Relaxed structures: Sb2Te2Se on GeI2

In the stack, the two sheets are strained by up to about 3% to share a cell.

The stack (Ge7I14Sb14Se7Te14), relaxed in r2SCAN+rVV10:
56
Lattice="11.1304 0 0 -5.5652 9.6392 0 0 0 28.295" pbc="T T F"
I 4.768 0.919 6.99
I 0.795 2.295 6.992
I 7.952 3.67 6.991
I 3.976 5.051 6.991
I 0 6.426 6.994
I -3.975 7.804 6.992
I 3.18 9.179 6.991
Ge 0.001 0.001 8.736
Ge 3.177 2.749 8.749
Ge -0.794 4.129 8.748
Ge 6.356 5.512 8.748
Ge 2.387 6.887 8.747
Ge -1.592 8.261 8.746
Ge 7.161 1.377 8.752
I 2.379 0.472 10.49
I 9.528 1.828 10.505
I 5.568 3.213 10.521
I 1.586 4.589 10.52
I -2.376 5.974 10.51
I 4.78 7.333 10.489
I 0.796 8.72 10.518
Te 6.673 1.09 14.238
Te 3.489 3.841 14.239
Te 7.456 5.216 14.245
Te 0.308 6.594 14.236
Te -0.473 2.472 14.25
Te 4.277 7.983 14.263
Te -2.865 9.337 14.262
Sb 0.308 0.171 15.986
Sb 4.288 1.549 15.977
Sb 8.257 2.924 15.976
Sb 1.105 4.301 15.973
Sb 5.081 5.674 15.979
Sb -2.073 7.056 15.978
Sb 1.899 8.433 15.976
Se 9.055 0.628 17.766
Se 1.902 2.006 17.769
Se 5.876 3.384 17.763
Se -1.28 4.757 17.772
Se 2.695 6.139 17.773
Se 6.67 7.514 17.768
Se -0.487 8.891 17.768
Sb 6.67 1.087 19.564
Sb -0.485 2.467 19.561
Sb 3.488 3.843 19.563
Sb 7.467 5.22 19.562
Sb 0.31 6.596 19.56
Sb 4.285 7.972 19.561
Sb -2.87 9.35 19.561
Te 0.31 0.17 21.288
Te 4.286 1.547 21.287
Te 8.26 2.924 21.287
Te 1.106 4.301 21.287
Te 5.08 5.678 21.287
Te -2.075 7.055 21.288
Te 1.9 8.433 21.287
